Relaxed surfaces of NiIr2O6 (P321)

Miller indices refer to the conventional cell with roughly a = 8.7 Å, c = 4.3 Å. A slab's termination, or an adsorbate's site, needn't be the most stable one. Unless it was free, the lattice is the bulk crystal's, which may come from another functional.

A (11-21) slab (18 Ir, 9 Ni and 54 O atoms, net moment 3.9 μB), relaxed in r2SCAN with the first 30 atoms held:
81
Lattice="9.5278 0 0 -1.8828 9.3399 0 0 0 23.2888" pbc="T T F"
O 5.564 4.273 10.094
O 1.843 7.443 10.177
O 9.304 1.05 10.291
O 4.547 0.614 10.647
O 0.82 3.492 10.672
O 6.576 6.677 10.775
Ni 8.59 2.735 10.914
Ni 1.014 8.998 10.962
O 6.798 2.04 11.116
O 3.09 4.942 11.149
O -0.675 8.114 11.259
Ir 6.318 0.14 11.394
Ir -1.111 6.221 11.394
Ir 2.514 3.072 11.535
O 7.83 4.375 11.588
O 4.101 7.535 11.683
O 2.04 1.17 11.81
Ir 6.005 3.654 11.893
Ir 2.395 6.609 11.893
Ir 0.281 0.343 12.046
O 0.657 5.744 12.145
O 6.155 8.876 12.203
O 4.284 2.744 12.278
Ni 5.762 7.04 12.446
O 1.624 8.248 12.635
O 8.985 2.039 12.67
O 5.246 5.241 12.739
O 7.485 6.62 13.111
O 5.647 0.449 13.195
O 1.697 3.397 13.308
O -0.197 4.989 7.262
O 5.458 8.041 7.325
O 0.839 7.431 7.513
O 8.517 1.018 7.572
O 4.729 4.336 7.785
Ni 6.786 0.387 7.873
Ni -0.778 6.624 7.928
O 2.982 9.08 8.008
O 1.103 2.563 8.129
O 6.972 5.819 8.181
O 5.894 2.051 8.333
Ir 6.449 3.924 8.434
Ir 2.432 7.178 8.411
Ir 0.539 0.79 8.548
O 2.167 5.181 8.587
O 7.795 8.175 8.671
Ir 0.456 4.225 8.84
Ir 4.138 1.314 8.912
Ir 5.996 7.357 8.965
O 8.237 3.367 9.1
O 4.209 6.555 9.099
O 2.367 0.409 9.218
Ni 3.832 4.702 9.378
O 3.325 2.898 9.707
O -0.299 5.883 9.654
O 5.167 9.044 9.667
O 6.435 2.976 13.685
O 2.746 5.837 13.7
O -1.016 9.063 13.772
Ni 4.822 2.005 14.001
Ni 0.973 5.106 14.03
O 4.997 7.277 14.197
O 3.137 1.144 14.317
Ir 8.224 2.437 14.368
O -0.851 4.361 14.412
Ir 4.474 5.355 14.478
Ir 0.806 8.581 14.457
O 0.176 6.735 14.686
O 7.868 0.542 14.865
O 4.008 3.486 14.9
Ir 7.789 6.082 14.919
Ir 4.215 8.973 14.872
Ir 2.152 2.71 15.031
O 2.548 8.156 15.195
O 0.378 1.899 15.336
O 6.13 5.215 15.367
Ni 0.108 -0.001 15.507
O 5.476 1.268 15.556
O 1.582 4.308 15.714
O 7.307 7.591 15.852
O -0.035 9.053 16.072

A (11-21) slab (18 Ir, 9 Ni and 54 O atoms, net moment 3.9 μB), relaxed in r2SCAN with the first 42 atoms held:
81
Lattice="9.5278 0 0 -1.8828 9.3399 0 0 0 23.2888" pbc="T T F"
O -0.197 4.989 6.012
O 5.458 8.041 6.075
O 8.517 1.018 6.322
O 0.839 7.431 6.263
O 4.729 4.336 6.535
Ni 6.786 0.387 6.623
Ni -0.778 6.624 6.678
O 2.982 9.08 6.758
O 1.103 2.563 6.879
O 6.972 5.819 6.931
O 5.894 2.051 7.083
Ir 6.449 3.924 7.184
Ir 2.432 7.178 7.161
Ir 0.539 0.79 7.298
O 2.167 5.181 7.337
O 7.795 8.175 7.421
Ir 0.456 4.225 7.59
Ir 4.138 1.314 7.662
Ir 5.996 7.357 7.715
O 4.209 6.555 7.849
O 8.237 3.367 7.85
O 2.367 0.409 7.968
Ni 3.832 4.702 8.128
O -0.299 5.883 8.404
O 5.167 9.044 8.417
O 3.325 2.898 8.457
O 5.564 4.273 8.844
O 1.843 7.443 8.927
O 9.304 1.05 9.041
O 4.547 0.614 9.397
O 0.82 3.492 9.422
O 6.576 6.677 9.525
Ni 8.59 2.735 9.664
Ni 1.014 8.998 9.712
O 6.798 2.04 9.866
O 3.09 4.942 9.899
O -0.675 8.114 10.009
Ir 6.318 0.14 10.144
Ir -1.111 6.221 10.144
Ir 2.514 3.072 10.285
O 7.83 4.375 10.338
O 4.101 7.535 10.433
O 2.048 1.168 10.543
Ir 6.011 3.643 10.648
Ir 2.392 6.592 10.666
Ir 0.302 0.323 10.797
O 0.634 5.757 10.954
O 6.145 8.896 10.992
O 4.282 2.76 11.072
Ni 5.753 7.069 11.189
O 8.999 2.022 11.422
O 5.238 5.27 11.423
O 1.6 8.221 11.407
O 5.592 0.517 11.92
O 7.481 6.651 11.863
O 1.644 3.437 12.009
O 6.43 2.996 12.446
O 2.742 5.84 12.46
O -1.012 9.06 12.526
Ni 4.808 2.036 12.764
Ni 0.956 5.128 12.794
O 4.989 7.3 12.923
O 3.122 1.164 13.055
Ir 8.22 2.45 13.107
O -0.864 4.378 13.16
Ir 4.48 5.37 13.197
Ir 0.806 8.593 13.22
O 0.176 6.746 13.478
O 7.855 0.562 13.598
O 3.995 3.513 13.638
Ir 4.203 9.003 13.594
Ir 2.13 2.736 13.745
Ir 7.785 6.103 13.669
O 2.55 8.175 13.939
O 0.372 1.915 14.066
O 6.125 5.235 14.091
Ni 0.1 0.017 14.253
O 5.463 1.289 14.302
O 1.557 4.327 14.444
O 7.297 7.609 14.601
O -0.039 9.074 14.828

A (11-21) slab (18 Ir, 9 Ni and 54 O atoms, net moment 3.9 μB), relaxed in r2SCAN with the first 40 atoms held:
81
Lattice="9.5278 0 0 -1.8828 9.3399 0 0 0 23.2888" pbc="T T F"
O -0.035 9.053 5.966
O 7.307 7.591 6.187
O 1.582 4.308 6.324
Ni 0.108 -0.001 6.531
O 5.476 1.268 6.483
O 0.378 1.899 6.702
O 6.13 5.215 6.672
O 2.548 8.156 6.844
Ir 2.152 2.71 7.008
O 4.008 3.486 7.139
Ir 7.789 6.082 7.12
O 7.868 0.542 7.173
Ir 4.215 8.973 7.167
O 0.176 6.735 7.352
O -0.851 4.361 7.627
Ir 4.474 5.355 7.56
Ir 0.806 8.581 7.582
O 3.137 1.144 7.722
Ir 8.224 2.437 7.671
O 4.997 7.277 7.842
Ni 4.822 2.005 8.037
Ni 0.973 5.106 8.009
O 2.746 5.837 8.338
O -1.016 9.063 8.267
O 6.435 2.976 8.354
O 1.697 3.397 8.73
O 5.647 0.449 8.844
O 7.485 6.62 8.927
O 5.246 5.241 9.3
O 8.985 2.039 9.369
O 1.624 8.248 9.404
Ni 5.762 7.04 9.592
O 4.284 2.744 9.76
O 6.155 8.876 9.835
O 0.657 5.744 9.894
Ir 0.281 0.343 9.993
Ir 6.005 3.654 10.146
Ir 2.395 6.609 10.146
O 2.04 1.17 10.229
O 4.101 7.535 10.355
O 7.849 4.379 10.394
Ir 2.519 3.067 10.513
Ir -1.093 6.221 10.648
Ir 6.344 0.135 10.652
O -0.696 8.126 10.813
O 3.051 4.947 10.931
O 6.79 2.057 10.968
Ni 8.582 2.764 11.133
Ni 0.991 9.012 11.086
O 6.609 6.687 11.304
O 4.539 0.605 11.384
O 0.826 3.481 11.397
O 9.25 1.052 11.737
O 1.796 7.435 11.83
O 5.52 4.331 11.912
O 3.319 2.903 12.337
O -0.301 5.885 12.391
O 5.166 9.043 12.38
Ni 3.808 4.715 12.668
O 2.346 0.423 12.821
O 8.219 3.391 12.935
O 4.193 6.569 12.934
Ir 4.126 1.319 13.116
Ir 5.99 7.362 13.087
Ir 0.447 4.232 13.213
O 7.78 8.186 13.383
Ir 0.517 0.803 13.483
O 2.158 5.187 13.471
Ir 6.423 3.941 13.581
Ir 2.415 7.194 13.608
O 5.876 2.064 13.686
O 1.085 2.568 13.922
O 6.958 5.825 13.871
O 2.967 9.087 14.016
Ni -0.789 6.635 14.114
Ni 6.768 0.4 14.162
O 4.712 4.35 14.244
O 8.495 1.036 14.459
O 0.826 7.446 14.514
O 5.437 8.054 14.719
O -0.206 5.002 14.785

A (11-21) slab with H added as an adsorbate (1 H, 18 Ir, 9 Ni and 54 O atoms, net moment 4.8 μB), relaxed in r2SCAN with the first 42 atoms held:
82
Lattice="9.5278 0 0 -1.8828 9.3399 0 0 0 23.2888" pbc="T T F"
O -0.197 4.989 6.012
O 5.458 8.041 6.075
O 8.517 1.018 6.322
O 0.839 7.431 6.263
O 4.729 4.336 6.535
Ni 6.786 0.387 6.623
Ni -0.778 6.624 6.678
O 2.982 9.08 6.758
O 1.103 2.563 6.879
O 6.972 5.819 6.931
O 5.894 2.051 7.083
Ir 6.449 3.924 7.184
Ir 2.432 7.178 7.161
Ir 0.539 0.79 7.298
O 2.167 5.181 7.337
O 7.795 8.175 7.421
Ir 0.456 4.225 7.59
Ir 4.138 1.314 7.662
Ir 5.996 7.357 7.715
O 4.209 6.555 7.849
O 8.237 3.367 7.85
O 2.367 0.409 7.968
Ni 3.832 4.702 8.128
O -0.299 5.883 8.404
O 5.167 9.044 8.417
O 3.325 2.898 8.457
O 5.564 4.273 8.844
O 1.843 7.443 8.927
O 9.304 1.05 9.041
O 4.547 0.614 9.397
O 0.82 3.492 9.422
O 6.576 6.677 9.525
Ni 8.59 2.735 9.664
Ni 1.014 8.998 9.712
O 6.798 2.04 9.866
O 3.09 4.942 9.899
O -0.675 8.114 10.009
Ir 6.318 0.14 10.144
Ir -1.111 6.221 10.144
Ir 2.514 3.072 10.285
O 7.83 4.375 10.338
O 4.101 7.535 10.433
O 2.055 1.167 10.555
Ir 6.011 3.642 10.648
Ir 2.392 6.589 10.661
Ir 0.307 0.322 10.804
O 0.629 5.761 10.958
O 6.146 8.898 10.994
O 4.277 2.762 11.077
Ni 5.758 7.068 11.191
O 9.021 2.03 11.417
O 5.238 5.271 11.423
O 1.607 8.227 11.389
O 5.567 0.507 11.913
O 7.488 6.66 11.867
O 1.65 3.457 12.012
O 6.43 2.988 12.437
O 2.735 5.851 12.459
O -0.981 9.051 12.542
Ni 4.799 2.033 12.77
Ni 0.949 5.135 12.782
O 5.005 7.295 12.929
O 3.119 1.154 13.113
Ir 8.219 2.45 13.095
O -0.868 4.377 13.145
Ir 4.469 5.363 13.193
Ir 0.837 8.561 13.165
O 0.195 6.73 13.513
O 7.852 0.563 13.555
Ir 4.214 9.002 13.582
Ir 2.12 2.745 13.749
O 3.988 3.511 13.651
Ir 7.77 6.074 13.673
O 2.561 8.177 13.926
O 0.369 1.929 14.062
O 6.124 5.198 14.077
Ni 0.065 0.005 14.235
O 5.487 1.291 14.3
O 1.544 4.358 14.418
O 7.327 7.555 14.644
O 0.01 9.06 14.955
H 0.037 8.275 15.518

A (11-21) slab with H added as an adsorbate (1 H, 18 Ir, 9 Ni and 54 O atoms, net moment 1.9 μB), relaxed in r2SCAN with the first 40 atoms held:
82
Lattice="9.5278 0 0 -1.8828 9.3399 0 0 0 23.2888" pbc="T T F"
O -0.035 9.053 5.966
O 7.307 7.591 6.187
O 1.582 4.308 6.324
Ni 0.108 -0.001 6.531
O 5.476 1.268 6.483
O 0.378 1.899 6.702
O 6.13 5.215 6.672
O 2.548 8.156 6.844
Ir 2.152 2.71 7.008
O 4.008 3.486 7.139
Ir 7.789 6.082 7.12
O 7.868 0.542 7.173
Ir 4.215 8.973 7.167
O 0.176 6.735 7.352
O -0.851 4.361 7.627
Ir 4.474 5.355 7.56
Ir 0.806 8.581 7.582
O 3.137 1.144 7.722
Ir 8.224 2.437 7.671
O 4.997 7.277 7.842
Ni 4.822 2.005 8.037
Ni 0.973 5.106 8.009
O 2.746 5.837 8.338
O -1.016 9.063 8.267
O 6.435 2.976 8.354
O 1.697 3.397 8.73
O 5.647 0.449 8.844
O 7.485 6.62 8.927
O 5.246 5.241 9.3
O 8.985 2.039 9.369
O 1.624 8.248 9.404
Ni 5.762 7.04 9.592
O 4.284 2.744 9.76
O 6.155 8.876 9.835
O 0.657 5.744 9.894
Ir 0.281 0.343 9.993
Ir 6.005 3.654 10.146
Ir 2.395 6.609 10.146
O 2.04 1.17 10.229
O 4.101 7.535 10.355
O 7.846 4.376 10.398
Ir 2.521 3.065 10.511
Ir 6.344 0.134 10.652
Ir -1.091 6.22 10.654
O -0.694 8.125 10.814
O 3.052 4.948 10.933
O 6.786 2.056 10.971
Ni 8.573 2.767 11.129
Ni 0.993 9.008 11.091
O 6.611 6.683 11.301
O 4.54 0.598 11.385
O 0.817 3.499 11.359
O 9.25 1.071 11.733
O 1.789 7.421 11.837
O 5.508 4.326 11.912
O 3.312 2.911 12.341
O -0.291 5.869 12.411
O 5.176 9.042 12.376
Ni 3.813 4.719 12.664
O 2.352 0.421 12.83
O 8.23 3.421 12.925
O 4.207 6.567 12.911
Ir 4.134 1.332 13.111
Ir 5.998 7.358 13.081
Ir 0.484 4.229 13.152
O 7.775 8.199 13.363
Ir 0.514 0.816 13.472
O 2.188 5.182 13.486
Ir 6.43 3.945 13.575
Ir 2.457 7.222 13.609
O 5.888 2.068 13.68
O 1.053 2.59 13.918
O 6.954 5.817 13.865
O 2.992 9.099 14.005
Ni -0.766 6.682 14.102
Ni 6.774 0.399 14.157
O 4.711 4.343 14.24
O 8.493 1.04 14.461
O 0.9 7.445 14.559
O 5.435 8.049 14.715
O -0.149 4.989 14.919
H 0.627 5.156 15.471

A (11-21) slab with CH3 added as an adsorbate (1 C, 3 H, 18 Ir, 9 Ni and 54 O atoms, net moment 1.9 μB), relaxed in r2SCAN with the first 40 atoms held:
85
Lattice="9.5278 0 0 -1.8828 9.3399 0 0 0 23.2888" pbc="T T F"
O -0.035 9.053 5.966
O 7.307 7.591 6.187
O 1.582 4.308 6.324
Ni 0.108 -0.001 6.531
O 5.476 1.268 6.483
O 0.378 1.899 6.702
O 6.13 5.215 6.672
O 2.548 8.156 6.844
Ir 2.152 2.71 7.008
O 4.008 3.486 7.139
Ir 7.789 6.082 7.12
O 7.868 0.542 7.173
Ir 4.215 8.973 7.167
O 0.176 6.735 7.352
O -0.851 4.361 7.627
Ir 4.474 5.355 7.56
Ir 0.806 8.581 7.582
O 3.137 1.144 7.722
Ir 8.224 2.437 7.671
O 4.997 7.277 7.842
Ni 4.822 2.005 8.037
Ni 0.973 5.106 8.009
O 2.746 5.837 8.338
O -1.016 9.063 8.267
O 6.435 2.976 8.354
O 1.697 3.397 8.73
O 5.647 0.449 8.844
O 7.485 6.62 8.927
O 5.246 5.241 9.3
O 8.985 2.039 9.369
O 1.624 8.248 9.404
Ni 5.762 7.04 9.592
O 4.284 2.744 9.76
O 6.155 8.876 9.835
O 0.657 5.744 9.894
Ir 0.281 0.343 9.993
Ir 6.005 3.654 10.146
Ir 2.395 6.609 10.146
O 2.04 1.17 10.229
O 4.101 7.535 10.355
O 7.845 4.377 10.397
Ir 2.521 3.064 10.511
Ir 6.344 0.135 10.651
Ir -1.093 6.22 10.655
O -0.695 8.125 10.814
O 3.054 4.948 10.931
O 6.787 2.055 10.969
Ni 8.575 2.769 11.128
Ni 0.992 9.009 11.09
O 6.609 6.684 11.302
O 4.54 0.599 11.384
O 0.82 3.504 11.36
O 9.252 1.071 11.734
O 1.787 7.423 11.833
O 5.508 4.324 11.911
O 3.31 2.912 12.341
O -0.299 5.867 12.417
O 5.175 9.044 12.377
Ni 3.808 4.721 12.662
O 2.35 0.422 12.829
O 8.228 3.417 12.922
O 4.2 6.57 12.912
Ir 4.132 1.332 13.111
Ir 5.993 7.359 13.081
Ir 0.479 4.225 13.159
O 7.773 8.195 13.365
Ir 0.513 0.812 13.473
O 2.177 5.187 13.477
Ir 6.429 3.947 13.574
Ir 2.448 7.222 13.608
O 5.887 2.069 13.679
O 1.05 2.587 13.931
O 6.946 5.819 13.865
O 2.987 9.098 14.005
Ni -0.772 6.679 14.106
Ni 6.772 0.4 14.157
O 4.709 4.343 14.239
O 8.493 1.039 14.466
O 0.887 7.443 14.551
O 5.432 8.05 14.716
O -0.211 4.952 14.906
H 1.58 5.294 15.927
C 0.599 4.836 16.067
H 0.733 3.775 16.29
H 0.08 5.324 16.893

A (11-21) slab with CH3 added as an adsorbate (1 C, 3 H, 18 Ir, 9 Ni and 54 O atoms, net moment 4.6 μB), relaxed in r2SCAN with the first 42 atoms held:
85
Lattice="9.5278 0 0 -1.8828 9.3399 0 0 0 23.2888" pbc="T T F"
O -0.197 4.989 6.012
O 5.458 8.041 6.075
O 8.517 1.018 6.322
O 0.839 7.431 6.263
O 4.729 4.336 6.535
Ni 6.786 0.387 6.623
Ni -0.778 6.624 6.678
O 2.982 9.08 6.758
O 1.103 2.563 6.879
O 6.972 5.819 6.931
O 5.894 2.051 7.083
Ir 6.449 3.924 7.184
Ir 2.432 7.178 7.161
Ir 0.539 0.79 7.298
O 2.167 5.181 7.337
O 7.795 8.175 7.421
Ir 0.456 4.225 7.59
Ir 4.138 1.314 7.662
Ir 5.996 7.357 7.715
O 4.209 6.555 7.849
O 8.237 3.367 7.85
O 2.367 0.409 7.968
Ni 3.832 4.702 8.128
O -0.299 5.883 8.404
O 5.167 9.044 8.417
O 3.325 2.898 8.457
O 5.564 4.273 8.844
O 1.843 7.443 8.927
O 9.304 1.05 9.041
O 4.547 0.614 9.397
O 0.82 3.492 9.422
O 6.576 6.677 9.525
Ni 8.59 2.735 9.664
Ni 1.014 8.998 9.712
O 6.798 2.04 9.866
O 3.09 4.942 9.899
O -0.675 8.114 10.009
Ir 6.318 0.14 10.144
Ir -1.111 6.221 10.144
Ir 2.514 3.072 10.285
O 7.83 4.375 10.338
O 4.101 7.535 10.433
O 2.054 1.168 10.553
Ir 6.011 3.643 10.647
Ir 2.392 6.588 10.662
Ir 0.306 0.323 10.805
O 0.63 5.758 10.957
O 6.146 8.899 10.994
O 4.278 2.762 11.076
Ni 5.758 7.068 11.19
O 9.021 2.031 11.418
O 5.239 5.271 11.422
O 1.598 8.221 11.39
O 5.566 0.506 11.912
O 7.487 6.663 11.864
O 1.653 3.456 12.01
O 6.429 2.99 12.438
O 2.735 5.85 12.46
O -0.982 9.059 12.548
Ni 4.801 2.033 12.768
Ni 0.949 5.136 12.785
O 5.004 7.295 12.927
O 3.123 1.156 13.094
Ir 8.218 2.454 13.096
O -0.869 4.381 13.148
Ir 4.469 5.362 13.193
Ir 0.839 8.567 13.17
O 0.19 6.74 13.503
O 7.851 0.567 13.554
O 3.988 3.509 13.648
Ir 4.217 9.002 13.581
Ir 2.118 2.74 13.747
Ir 7.768 6.08 13.672
O 2.566 8.174 13.934
O 0.366 1.931 14.065
O 6.125 5.2 14.079
Ni 0.059 0.005 14.237
O 5.482 1.289 14.302
O 1.546 4.353 14.423
O 7.318 7.563 14.637
O 0.02 9.099 14.941
H 0.245 7.263 15.903
C 0.354 8.333 16.089
H 1.392 8.543 16.355
H -0.302 8.636 16.906

A (11-21) slab with O added as an adsorbate (18 Ir, 9 Ni and 55 O atoms, net moment 5.6 μB), relaxed in r2SCAN with the first 40 atoms held:
82
Lattice="9.5278 0 0 -1.8828 9.3399 0 0 0 23.2888" pbc="T T F"
O -0.035 9.053 5.966
O 7.307 7.591 6.187
O 1.582 4.308 6.324
Ni 0.108 -0.001 6.531
O 5.476 1.268 6.483
O 0.378 1.899 6.702
O 6.13 5.215 6.672
O 2.548 8.156 6.844
Ir 2.152 2.71 7.008
O 4.008 3.486 7.139
Ir 7.789 6.082 7.12
O 7.868 0.542 7.173
Ir 4.215 8.973 7.167
O 0.176 6.735 7.352
O -0.851 4.361 7.627
Ir 4.474 5.355 7.56
Ir 0.806 8.581 7.582
O 3.137 1.144 7.722
Ir 8.224 2.437 7.671
O 4.997 7.277 7.842
Ni 4.822 2.005 8.037
Ni 0.973 5.106 8.009
O 2.746 5.837 8.338
O -1.016 9.063 8.267
O 6.435 2.976 8.354
O 1.697 3.397 8.73
O 5.647 0.449 8.844
O 7.485 6.62 8.927
O 5.246 5.241 9.3
O 8.985 2.039 9.369
O 1.624 8.248 9.404
Ni 5.762 7.04 9.592
O 4.284 2.744 9.76
O 6.155 8.876 9.835
O 0.657 5.744 9.894
Ir 0.281 0.343 9.993
Ir 6.005 3.654 10.146
Ir 2.395 6.609 10.146
O 2.04 1.17 10.229
O 4.101 7.535 10.355
O 7.851 4.384 10.384
Ir 2.522 3.069 10.509
Ir -1.089 6.218 10.649
Ir 6.344 0.134 10.651
O -0.695 8.124 10.811
O 3.083 4.943 10.919
O 6.788 2.053 10.952
Ni 8.577 2.769 11.135
Ni 0.99 9.01 11.087
O 6.615 6.683 11.299
O 4.537 0.605 11.379
O 0.832 3.477 11.391
O 9.252 1.054 11.737
O 1.804 7.432 11.828
O 5.562 4.278 11.953
O 3.332 2.915 12.333
O -0.286 5.892 12.391
O 5.172 9.03 12.377
Ni 3.867 4.695 12.637
O 2.347 0.435 12.819
O 8.23 3.426 12.936
O 4.224 6.535 12.897
Ir 4.132 1.318 13.107
Ir 6.008 7.346 13.075
Ir 0.462 4.233 13.21
O 2.206 5.174 13.425
O 7.79 8.185 13.382
Ir 0.516 0.804 13.484
Ir 2.443 7.177 13.593
O 5.883 2.029 13.678
Ir 6.451 3.915 13.78
O 1.084 2.567 13.924
O 6.974 5.844 13.903
O 2.975 9.078 13.995
Ni -0.766 6.641 14.119
Ni 6.77 0.383 14.164
O 4.667 4.327 14.253
O 8.498 1.015 14.456
O 0.861 7.445 14.506
O 5.43 8.029 14.702
O -0.105 5.033 14.788
O 7.092 3.645 15.412

A (11-21) slab with O added as an adsorbate (18 Ir, 9 Ni and 55 O atoms, net moment 2.4 μB), relaxed in r2SCAN with the first 42 atoms held:
82
Lattice="9.5278 0 0 -1.8828 9.3399 0 0 0 23.2888" pbc="T T F"
O -0.197 4.989 6.012
O 5.458 8.041 6.075
O 8.517 1.018 6.322
O 0.839 7.431 6.263
O 4.729 4.336 6.535
Ni 6.786 0.387 6.623
Ni -0.778 6.624 6.678
O 2.982 9.08 6.758
O 1.103 2.563 6.879
O 6.972 5.819 6.931
O 5.894 2.051 7.083
Ir 6.449 3.924 7.184
Ir 2.432 7.178 7.161
Ir 0.539 0.79 7.298
O 2.167 5.181 7.337
O 7.795 8.175 7.421
Ir 0.456 4.225 7.59
Ir 4.138 1.314 7.662
Ir 5.996 7.357 7.715
O 4.209 6.555 7.849
O 8.237 3.367 7.85
O 2.367 0.409 7.968
Ni 3.832 4.702 8.128
O -0.299 5.883 8.404
O 5.167 9.044 8.417
O 3.325 2.898 8.457
O 5.564 4.273 8.844
O 1.843 7.443 8.927
O 9.304 1.05 9.041
O 4.547 0.614 9.397
O 0.82 3.492 9.422
O 6.576 6.677 9.525
Ni 8.59 2.735 9.664
Ni 1.014 8.998 9.712
O 6.798 2.04 9.866
O 3.09 4.942 9.899
O -0.675 8.114 10.009
Ir 6.318 0.14 10.144
Ir -1.111 6.221 10.144
Ir 2.514 3.072 10.285
O 7.83 4.375 10.338
O 4.101 7.535 10.433
O 2.046 1.174 10.532
Ir 6.012 3.64 10.64
Ir 2.397 6.592 10.664
Ir 0.307 0.32 10.795
O 0.64 5.759 10.953
O 6.153 8.892 10.98
O 4.295 2.74 11.064
Ni 5.759 7.074 11.183
O 8.983 2.015 11.416
O 5.248 5.27 11.418
O 1.592 8.225 11.402
O 7.487 6.655 11.864
O 5.665 0.473 11.96
O 1.642 3.43 12.007
O 6.432 2.992 12.444
O 2.759 5.83 12.453
O -0.988 9.062 12.514
Ni 4.848 1.995 12.73
Ni 0.974 5.125 12.798
O 4.989 7.289 12.907
O 3.172 1.171 13.011
Ir 8.237 2.46 13.1
O -0.849 4.375 13.16
Ir 4.501 5.372 13.192
Ir 0.846 8.6 13.209
O 0.203 6.741 13.492
O 7.904 0.578 13.612
O 4.027 3.496 13.606
Ir 2.172 2.74 13.736
Ir 7.806 6.114 13.669
Ir 4.268 8.988 13.772
O 2.541 8.147 13.929
O 0.404 1.934 14.048
O 6.142 5.253 14.084
Ni 0.134 0.036 14.248
O 5.478 1.332 14.305
O 1.601 4.327 14.437
O 7.363 7.622 14.599
O 0.014 9.116 14.799
O 4.74 8.409 15.381
